Relaxed structures from a DFT study of the Ga vacancy at the threading mixed (a+c) dislocation in GaN (P63mc)

They can include metastable forms and reference structures, such as a clean host or a free molecule. Learned potentials proposed many of the starting structures, and made any amorphous part.

The defect in the dipole's cell (Ga335N336, charge +1), relaxed in r2SCAN:
671
Lattice="19.2073 -19.3712 2.4399 18.9034 19.3712 -3.2153 0 0 10.3674" pbc="T T T"
N 16.954 11.987 -1.871
N 21.717 9.21 -1.756
N 20.171 11.979 -1.755
N 23.338 11.991 -1.783
N 15.476 14.832 -1.827
N 18.724 14.763 -1.67
Ga 13.676 10.157 -1.557
N 21.918 14.759 -1.642
N 20.619 17.532 -1.453
N 17.441 17.565 -1.473
Ga 28.037 7.487 -1.416
Ga 16.896 10.113 -1.275
Ga 26.451 10.17 -1.344
Ga 15.339 12.94 -1.326
Ga 24.921 7.425 -1.151
Ga 23.303 10.157 -1.158
Ga 24.935 12.915 -1.177
Ga 18.557 7.347 -1.128
Ga 21.769 7.386 -1.058
Ga 20.119 10.129 -1.139
Ga 18.573 12.895 -1.133
Ga 21.773 12.904 -1.087
Ga 26.627 4.72 -0.997
Ga 17.15 15.695 -1.018
Ga 20.354 15.67 -0.951
Ga 20.353 4.611 -0.887
Ga 23.524 4.648 -0.886
Ga 35.334 0.973 -0.683
Ga 28.594 2.139 -0.69
Ga 19.07 18.451 -0.745
Ga 32.246 1.248 -0.634
Ga 19.155 1.822 -0.608
Ga 22.318 1.863 -0.603
Ga 25.477 1.912 -0.641
N 32.443 4.718 -0.646
Ga 30.31 -0.453 -0.505
Ga 21.066 -0.929 -0.284
Ga 24.224 -0.891 -0.299
Ga 27.356 -0.798 -0.308
Ga 34.102 3.803 -0.309
N 7.061 4.637 -0.3
Ga 12.852 0.542 -0.13
N 10.338 4.572 -0.124
N 8.85 7.392 -0.077
Ga 26.211 -3.633 0.03
Ga 9.871 0.843 0.021
Ga 3.551 0.917 0.024
Ga 6.717 0.912 0.023
N 31.311 -4.404 0.114
N 10.517 10.204 0.09
Ga 29.5 -3.57 0.245
Ga 5.42 3.695 0.237
N 12.112 7.321 0.213
Ga 16.798 -3.795 0.303
Ga 8.635 3.665 0.316
N 29.561 4.816 0.321
N 13.697 4.41 0.395
Ga 7.193 6.466 0.434
N 13.721 10.173 0.417
Ga 11.913 3.579 0.547
N 28.02 7.463 0.523
Ga 31.189 3.996 0.586
Ga 10.418 6.412 0.628
N 15.332 7.276 0.593
N 26.421 10.176 0.603
N 15.374 12.963 0.643
Ga 31.273 -6.303 0.721
N 12.203 -4.757 0.718
N 16.92 10.116 0.692
Ga 15.397 -6.581 0.807
N 18.578 7.324 0.837
N 24.918 7.411 0.795
N 20.123 10.129 0.819
N 23.291 10.16 0.792
N 18.573 12.912 0.828
N 24.899 12.941 0.773
N 10.637 -7.421 0.886
N 17.148 4.5 0.944
N 21.781 7.368 0.898
Ga 12.077 9.202 0.859
N 21.753 12.923 0.867
N 17.129 15.725 0.943
N 33.469 -1.673 0.96
N 26.678 4.681 0.951
Ga 13.669 6.287 1.012
Ga 29.65 6.588 0.978
N 20.321 15.701 1.006
N 20.39 4.577 1.074
N 23.564 4.619 1.065
Ga 28.035 9.275 1.106
Ga 13.695 12.049 1.066
N 7.549 -7.386 1.248
Ga 13.851 -4.045 1.166
Ga 33.128 -3.546 1.228
Ga 15.278 9.169 1.188
N 19.031 18.493 1.21
Ga 12.275 -6.575 1.323
N 9.222 -4.66 1.268
N 35.348 1.022 1.273
N 32.268 1.284 1.28
N 25.514 1.875 1.313
N 28.654 2.073 1.254
Ga 16.934 11.977 1.347
N 30.283 -0.505 1.415
N 16.021 1.627 1.361
N 19.182 1.777 1.352
N 22.351 1.831 1.355
Ga 16.961 6.399 1.415
Ga 26.528 6.537 1.394
Ga 18.516 9.196 1.412
Ga 24.89 9.246 1.375
Ga 15.45 14.795 1.388
Ga 10.685 -9.223 1.506
N 6.156 -4.609 1.495
Ga 21.726 9.222 1.475
Ga 20.158 11.973 1.471
Ga 23.341 11.989 1.451
N 11.198 -1.982 1.563
N 27.373 -0.836 1.636
Ga 15.646 3.497 1.617
Ga 28.336 3.921 1.636
N 34.132 3.865 1.629
Ga 20.207 6.448 1.571
Ga 23.394 6.478 1.565
Ga 18.698 14.743 1.551
Ga 21.897 14.744 1.588
N 4.886 -1.835 1.746
N 8.05 -1.849 1.677
N 14.763 -1.369 1.702
N 17.91 -1.06 1.725
N 21.089 -0.967 1.673
N 24.25 -0.923 1.655
Ga 35.129 -0.856 1.701
Ga 25.188 3.736 1.746
Ga 9.158 -6.498 1.785
Ga 10.826 -3.82 1.845
N 12.834 0.569 1.8
Ga 18.838 3.65 1.765
Ga 22.03 3.697 1.803
Ga 17.418 17.54 1.751
Ga 20.589 17.514 1.774
N 23.033 -3.713 1.945
Ga 32.108 -0.594 1.85
N 19.873 -3.753 2.014
N 26.242 -3.668 1.991
N 3.579 0.94 1.979
N 6.745 0.939 1.978
N 9.889 0.881 1.974
Ga 27.18 1.051 2.033
Ga 30.41 1.545 2.036
N 19.869 -14.726 2.133
N 23.046 -14.729 2.089
Ga 7.756 -3.706 2.132
Ga 17.684 0.825 2.114
Ga 20.823 0.908 2.097
Ga 23.989 0.952 2.08
Ga 33.842 2.026 2.051
N 21.609 -11.985 2.229
N 24.811 -11.973 2.227
N 23.257 -9.229 2.237
N 21.616 -6.491 2.172
N 24.812 -6.46 2.162
N 16.769 -3.882 2.242
Ga 4.622 -3.693 2.247
N 29.509 -3.554 2.184
N 5.449 3.718 2.196
N 16.745 -14.655 2.264
N 20.078 -9.251 2.322
N 26.478 -9.201 2.306
N 18.465 -6.542 2.349
N 28.054 -6.399 2.319
Ga 29.044 -1.659 2.326
Ga 14.656 0.577 2.252
N 8.67 3.697 2.279
N 18.449 -11.973 2.364
Ga 19.563 -1.888 2.441
Ga 22.723 -1.843 2.394
Ga 25.885 -1.788 2.397
Ga 12.877 -1.398 2.402
Ga 9.694 -1.002 2.379
Ga 6.507 -0.93 2.439
N 31.146 3.617 2.397
N 7.219 6.485 2.394
Ga 19.593 -18.452 2.482
Ga 16.398 -2.034 2.529
Ga 3.333 -0.925 2.468
N 11.947 3.591 2.507
N 16.917 -9.263 2.572
N 10.456 6.427 2.596
Ga 21.445 -15.685 2.68
N 15.3 -11.949 2.651
N 15.334 -6.557 2.747
N 31.338 -6.297 2.699
Ga 21.492 -4.628 2.681
Ga 24.669 -4.586 2.665
Ga 11.555 1.697 2.705
Ga 2.026 1.846 2.695
Ga 5.194 1.85 2.688
Ga 8.37 1.818 2.711
Ga 32.715 4.702 2.68
Ga 18.293 -15.672 2.76
Ga 23.201 -12.912 2.819
Ga 23.231 -7.376 2.827
Ga 18.388 -4.69 2.843
Ga 27.927 -4.496 2.794
N 12.114 9.193 2.832
Ga 20.035 -12.924 2.885
Ga 21.681 -10.16 2.903
Ga 24.862 -10.13 2.89
Ga 20.081 -7.418 2.924
Ga 26.437 -7.331 2.89
Ga 7.078 4.612 2.921
N 29.634 6.39 2.932
Ga 28.075 -10.117 3.023
N 13.777 -9.232 2.977
N 13.722 -3.784 2.987
N 13.737 6.295 2.991
N 27.999 9.197 3.045
N 13.715 12.062 3.039
Ga 16.908 -12.893 3.084
Ga 18.534 -10.171 3.067
Ga 29.674 -7.277 3.132
Ga 10.345 4.53 3.088
Ga 8.838 7.375 3.139
N 12.18 -11.881 3.181
Ga 16.96 -7.451 3.203
N 33.115 -3.535 3.185
N 15.309 9.166 3.161
N 12.211 -6.52 3.263
Ga 15.319 -4.724 3.31
N 26.495 6.483 3.33
N 24.869 9.221 3.321
Ga 10.483 10.188 3.301
N 16.953 11.991 3.314
Ga 13.793 -12.844 3.443
Ga 15.394 -10.162 3.389
N 10.635 -9.199 3.447
Ga 31.37 -4.433 3.354
N 16.99 6.375 3.381
Ga 12.075 7.295 3.422
N 18.532 9.19 3.374
N 21.724 9.208 3.428
N 20.172 11.979 3.429
N 23.342 11.987 3.401
N 15.47 14.845 3.36
N 15.557 3.518 3.546
N 20.202 6.423 3.529
N 23.375 6.444 3.515
N 18.723 14.765 3.514
N 21.919 14.757 3.542
Ga 13.839 -7.446 3.647
N 28.379 3.865 3.618
Ga 13.765 4.423 3.642
Ga 13.677 10.159 3.627
N 9.104 -6.459 3.729
N 35.095 -0.81 3.655
N 18.796 3.621 3.723
N 25.169 3.689 3.693
Ga 28.135 7.383 3.727
N 20.619 17.533 3.731
N 17.442 17.571 3.711
N 10.736 -3.736 3.785
N 32.09 -0.561 3.785
N 21.997 3.659 3.758
Ga 15.302 7.287 3.804
Ga 26.476 10.137 3.838
Ga 12.269 -10.105 3.853
Ga 30.213 4.594 3.886
Ga 16.897 10.115 3.909
Ga 15.336 12.946 3.858
Ga 12.351 -4.728 3.961
N 23.937 0.907 4.038
N 27.123 1.001 3.994
N 30.285 1.333 3.965
N 33.792 2.102 4.004
Ga 24.954 7.417 4.034
Ga 20.124 10.128 4.045
Ga 23.314 10.151 4.024
Ga 24.944 12.903 4.006
Ga 10.708 -7.414 4.128
N 7.698 -3.659 4.079
N 17.634 0.791 4.064
N 20.773 0.864 4.051
Ga 26.729 4.726 4.141
Ga 18.563 7.347 4.056
Ga 21.783 7.382 4.126
Ga 18.574 12.895 4.051
Ga 21.777 12.902 4.096
N 4.577 -3.657 4.199
Ga 33.462 -1.723 4.196
N 14.621 0.552 4.185
Ga 17.107 4.556 4.157
Ga 17.15 15.699 4.164
Ga 20.354 15.67 4.232
N 22.677 -1.888 4.349
N 28.961 -1.774 4.293
N 12.828 -1.327 4.339
N 9.643 -0.953 4.34
Ga 20.37 4.611 4.295
Ga 23.572 4.643 4.288
N 19.616 -18.424 4.437
N 19.513 -1.937 4.396
N 25.844 -1.839 4.352
N 3.287 -0.885 4.422
N 6.455 -0.886 4.395
Ga 19.071 18.453 4.44
Ga 7.578 -7.39 4.491
Ga 9.249 -4.689 4.51
N 16.395 -2.11 4.479
Ga 35.3 0.997 4.493
Ga 32.159 1.306 4.545
Ga 25.492 1.916 4.548
Ga 28.633 2.099 4.477
N 21.468 -15.662 4.635
N 21.445 -4.663 4.634
N 24.644 -4.618 4.625
Ga 30.327 -0.531 4.593
Ga 15.996 1.712 4.583
Ga 19.158 1.823 4.577
N 1.975 1.885 4.649
N 5.152 1.887 4.643
Ga 22.324 1.866 4.583
N 32.365 4.85 4.551
N 18.316 -15.642 4.711
Ga 6.147 -4.626 4.731
N 11.496 1.779 4.665
N 8.334 1.862 4.668
N 20.036 -12.904 4.835
N 23.215 -12.894 4.774
N 24.87 -10.126 4.848
N 23.214 -7.389 4.782
N 18.313 -4.739 4.788
N 27.917 -4.552 4.765
Ga 11.147 -2.066 4.793
N 21.671 -10.154 4.855
N 20.039 -7.431 4.872
N 26.442 -7.347 4.854
Ga 8.016 -1.882 4.904
Ga 14.743 -1.278 4.941
Ga 17.893 -0.996 4.947
Ga 21.068 -0.927 4.9
Ga 24.229 -0.886 4.882
Ga 27.372 -0.799 4.865
Ga 33.948 3.841 4.926
N 7.058 4.636 4.884
N 16.892 -12.86 5.027
N 18.505 -10.162 5.012
N 28.101 -10.117 4.99
Ga 4.855 -1.855 4.974
N 16.894 -7.468 5.145
N 29.711 -7.293 5.106
Ga 12.852 0.543 5.054
N 10.337 4.571 5.06
N 8.848 7.39 5.107
Ga 18.077 -17.504 5.182
N 15.201 -4.805 5.248
Ga 19.864 -3.713 5.246
Ga 23.011 -3.68 5.172
Ga 26.214 -3.633 5.21
Ga 9.871 0.843 5.205
Ga 3.546 0.92 5.207
Ga 6.715 0.913 5.207
Ga 23.079 -14.755 5.319
N 15.347 -10.154 5.328
N 31.307 -4.395 5.3
N 10.516 10.201 5.274
Ga 19.92 -14.758 5.371
N 13.754 -12.831 5.371
Ga 21.618 -6.467 5.404
Ga 24.795 -6.436 5.387
Ga 29.489 -3.567 5.422
Ga 5.414 3.695 5.421
N 12.112 7.319 5.396
Ga 16.822 -14.709 5.526
Ga 21.638 -11.996 5.462
Ga 24.82 -11.983 5.453
Ga 23.263 -9.221 5.466
Ga 26.463 -9.199 5.527
Ga 28.016 -6.387 5.534
Ga 16.797 -3.797 5.487
Ga 8.633 3.664 5.499
Ga 18.502 -11.992 5.606
Ga 20.106 -9.245 5.559
N 13.76 -7.474 5.587
Ga 18.491 -6.514 5.589
N 13.699 4.408 5.58
Ga 7.191 6.465 5.617
N 13.72 10.172 5.6
Ga 11.912 3.578 5.73
N 28.03 7.406 5.671
N 12.202 -10.14 5.791
Ga 16.973 -9.271 5.814
Ga 10.417 6.411 5.812
N 15.332 7.275 5.777
N 26.427 10.16 5.782
N 15.372 12.964 5.826
Ga 15.377 -11.978 5.897
Ga 31.272 -6.298 5.903
N 12.201 -4.766 5.901
N 16.92 10.116 5.875
Ga 15.396 -6.587 5.992
N 18.578 7.324 6.02
N 24.924 7.407 5.982
Ga 12.076 9.2 6.042
N 20.124 10.128 6.002
N 23.292 10.158 5.975
N 18.573 12.911 6.011
N 24.901 12.935 5.955
N 10.642 -7.441 6.068
N 17.148 4.5 6.127
N 29.85 4.6 6.058
N 26.622 4.69 6.077
N 21.781 7.368 6.08
N 21.753 12.922 6.05
N 17.128 15.722 6.125
Ga 13.843 -9.27 6.222
N 33.47 -1.639 6.163
N 23.558 4.615 6.242
Ga 13.669 6.286 6.196
Ga 29.657 6.546 6.158
Ga 13.694 12.046 6.249
N 20.321 15.699 6.189
Ga 13.849 -4.053 6.348
N 20.389 4.577 6.255
Ga 28.038 9.238 6.266
Ga 12.291 -11.939 6.412
N 7.559 -7.408 6.434
Ga 33.121 -3.524 6.412
N 28.681 1.972 6.415
Ga 15.278 9.168 6.371
N 19.029 18.489 6.394
Ga 12.275 -6.584 6.507
N 9.224 -4.668 6.451
N 30.344 -0.84 6.497
N 35.321 1.032 6.451
N 32.148 1.332 6.504
N 16.021 1.627 6.545
N 19.184 1.777 6.536
N 22.356 1.83 6.54
N 25.535 1.872 6.51
Ga 16.933 11.977 6.529
Ga 16.961 6.398 6.598
Ga 26.531 6.529 6.58
Ga 18.516 9.196 6.595
Ga 24.891 9.244 6.558
Ga 23.342 11.987 6.634
Ga 15.447 14.795 6.569
Ga 10.702 -9.246 6.694
N 6.159 -4.617 6.679
N 11.198 -1.986 6.746
Ga 28.161 3.794 6.7
Ga 23.393 6.476 6.743
Ga 21.726 9.221 6.657
Ga 20.158 11.973 6.654
Ga 18.698 14.741 6.735
N 24.253 -0.926 6.837
N 27.384 -0.863 6.82
Ga 15.642 3.498 6.797
Ga 20.206 6.448 6.753
Ga 21.898 14.743 6.771
N 8.051 -1.853 6.861
N 4.887 -1.837 6.93
N 14.764 -1.367 6.887
N 17.911 -1.06 6.908
N 21.091 -0.967 6.856
Ga 35.133 -0.853 6.889
Ga 18.836 3.65 6.948
Ga 25.162 3.732 6.937
N 34.004 3.883 6.86
Ga 17.414 17.532 6.936
Ga 9.164 -6.51 6.968
Ga 10.826 -3.825 7.028
N 12.833 0.568 6.984
Ga 22.023 3.696 6.985
Ga 20.589 17.51 6.958
N 18.016 -17.456 7.136
N 23.033 -3.714 7.129
Ga 32.102 -0.552 7.052
N 19.873 -3.752 7.197
N 26.239 -3.678 7.174
N 3.575 0.941 7.163
N 6.743 0.937 7.162
N 9.888 0.879 7.157
Ga 27.199 1.015 7.239
Ga 33.826 2.018 7.221
Ga 30.469 2.054 7.241
N 30.686 4.062 7.231
N 19.845 -14.728 7.322
N 23.037 -14.73 7.275
N 24.81 -6.464 7.346
Ga 7.759 -3.711 7.315
Ga 17.685 0.826 7.298
Ga 20.825 0.908 7.281
Ga 23.994 0.949 7.263
N 21.602 -11.987 7.414
N 24.808 -11.975 7.412
N 23.255 -9.231 7.421
N 21.615 -6.491 7.356
N 16.768 -3.881 7.425
Ga 4.625 -3.697 7.43
N 29.5 -3.588 7.376
Ga 14.656 0.577 7.435
N 5.443 3.718 7.379
N 16.68 -14.667 7.475
N 20.074 -9.252 7.507
N 26.476 -9.205 7.489
N 18.464 -6.54 7.532
N 28.05 -6.41 7.501
N 8.667 3.696 7.462
N 18.436 -11.974 7.551
Ga 19.564 -1.888 7.625
Ga 22.723 -1.844 7.578
Ga 25.879 -1.798 7.578
Ga 29.001 -1.717 7.571
Ga 12.879 -1.402 7.586
Ga 9.695 -1.004 7.562
Ga 6.507 -0.932 7.622
N 7.216 6.485 7.578
Ga 19.579 -18.445 7.665
Ga 16.399 -2.033 7.712
Ga 3.334 -0.926 7.651
N 11.946 3.591 7.69
Ga 32.452 4.714 7.703
N 15.278 -11.928 7.842
N 16.915 -9.256 7.757
Ga 24.664 -4.591 7.849
N 10.454 6.427 7.779
Ga 18.25 -15.668 7.949
Ga 21.429 -15.683 7.865
N 15.331 -6.554 7.931
N 31.337 -6.303 7.88
Ga 21.49 -4.629 7.865
Ga 11.554 1.696 7.888
Ga 2.021 1.847 7.878
Ga 5.192 1.849 7.871
Ga 8.369 1.817 7.894
Ga 23.196 -12.913 8.003
Ga 23.228 -7.379 8.011
Ga 18.387 -4.689 8.027
Ga 27.91 -4.518 7.982
N 12.112 9.192 8.015
Ga 20.023 -12.925 8.07
Ga 21.677 -10.161 8.088
Ga 24.859 -10.133 8.074
Ga 20.078 -7.418 8.108
Ga 26.432 -7.338 8.074
Ga 7.075 4.611 8.104
N 29.517 6.611 8.085
Ga 28.074 -10.119 8.207
N 13.766 -9.229 8.162
N 13.719 -3.782 8.168
N 13.735 6.295 8.174
N 27.963 9.252 8.213
N 13.715 12.058 8.223
Ga 16.878 -12.891 8.261
Ga 18.527 -10.172 8.251
Ga 29.674 -7.282 8.316
Ga 10.343 4.53 8.272
Ga 8.836 7.375 8.323
N 15.308 9.165 8.344
N 12.144 -11.868 8.361
Ga 16.959 -7.447 8.387
N 12.205 -6.519 8.447
N 33.107 -3.532 8.366
Ga 15.318 -4.721 8.493
Ga 31.367 -4.443 8.537
N 26.466 6.485 8.529
N 24.857 9.229 8.506
Ga 10.482 10.187 8.486
Ga 13.75 -12.844 8.643
Ga 15.388 -10.155 8.574
N 10.625 -9.197 8.633
N 28.075 3.741 8.628
N 16.986 6.375 8.565
Ga 12.074 7.294 8.606
N 18.529 9.19 8.557
N 15.551 3.518 8.727
N 20.192 6.423 8.711
N 23.352 6.444 8.695
Ga 13.834 -7.443 8.83
N 35.087 -0.82 8.84
Ga 13.761 4.422 8.825
Ga 29.598 4.851 8.768
N 9.1 -6.459 8.911
N 18.785 3.62 8.906
N 21.968 3.654 8.94
N 25.092 3.686 8.887
Ga 12.256 -10.103 9.038
N 10.734 -3.736 8.968
N 32.05 -0.555 8.974
Ga 15.299 7.287 8.987
Ga 12.35 -4.727 9.145
N 30.353 1.545 9.138
N 17.631 0.79 9.247
N 20.769 0.86 9.234
N 23.929 0.896 9.218
N 27.123 0.985 9.193
N 33.846 2.079 9.159
Ga 10.702 -7.414 9.313
N 7.696 -3.66 9.261
Ga 17.099 4.555 9.34
N 4.578 -3.66 9.382
Ga 33.44 -1.731 9.37
N 14.62 0.552 9.369
N 22.674 -1.892 9.532
N 25.84 -1.845 9.533
N 28.979 -1.72 9.497
N 12.827 -1.328 9.523
N 9.642 -0.953 9.523
N 19.603 -18.419 9.621
N 19.512 -1.939 9.58
N 3.287 -0.888 9.606
N 6.455 -0.887 9.579
Ga 7.581 -7.401 9.67
Ga 9.247 -4.69 9.694
N 16.394 -2.109 9.662
N 21.452 -15.66 9.819
N 21.444 -4.666 9.817
N 24.644 -4.62 9.81
Ga 15.995 1.713 9.766
N 11.496 1.779 9.848
N 1.983 1.884 9.832
N 5.155 1.887 9.826
N 18.27 -15.636 9.899
Ga 6.148 -4.63 9.913
N 8.335 1.862 9.852
N 20.023 -12.905 10.019
N 23.209 -12.895 9.958
N 21.668 -10.155 10.039
N 24.869 -10.126 10.032
N 23.213 -7.39 9.966
N 26.443 -7.345 10.038
N 18.313 -4.74 9.972
N 27.921 -4.543 9.951
Ga 11.147 -2.066 9.977
N 20.037 -7.433 10.056
Ga 8.016 -1.883 10.087
Ga 14.742 -1.278 10.124
Ga 17.892 -0.996 10.13
N 16.864 -12.858 10.205
N 18.498 -10.165 10.196
N 28.1 -10.118 10.173
Ga 4.856 -1.858 10.158
N 16.892 -7.468 10.33
N 29.71 -7.294 10.29
Ga 18.065 -17.501 10.367
N 15.201 -4.8 10.432
Ga 19.863 -3.715 10.43
Ga 23.01 -3.683 10.356
Ga 23.071 -14.755 10.501
N 15.337 -10.153 10.516
Ga 19.897 -14.759 10.55
N 13.699 -12.799 10.603
Ga 21.631 -11.999 10.645
Ga 24.817 -11.983 10.636
Ga 21.616 -6.469 10.588
Ga 24.794 -6.437 10.572
Ga 16.759 -14.705 10.691
Ga 20.102 -9.248 10.742
Ga 23.261 -9.223 10.65
Ga 26.463 -9.198 10.711
Ga 28.018 -6.385 10.722
Ga 18.486 -11.998 10.785
N 13.76 -7.462 10.771
Ga 18.49 -6.515 10.772
N 12.19 -10.101 10.978
Ga 16.967 -9.274 10.997
Ga 15.356 -11.982 11.076
Ga 13.841 -9.256 11.404
Ga 12.261 -11.884 11.612
N 18.034 -17.461 12.319
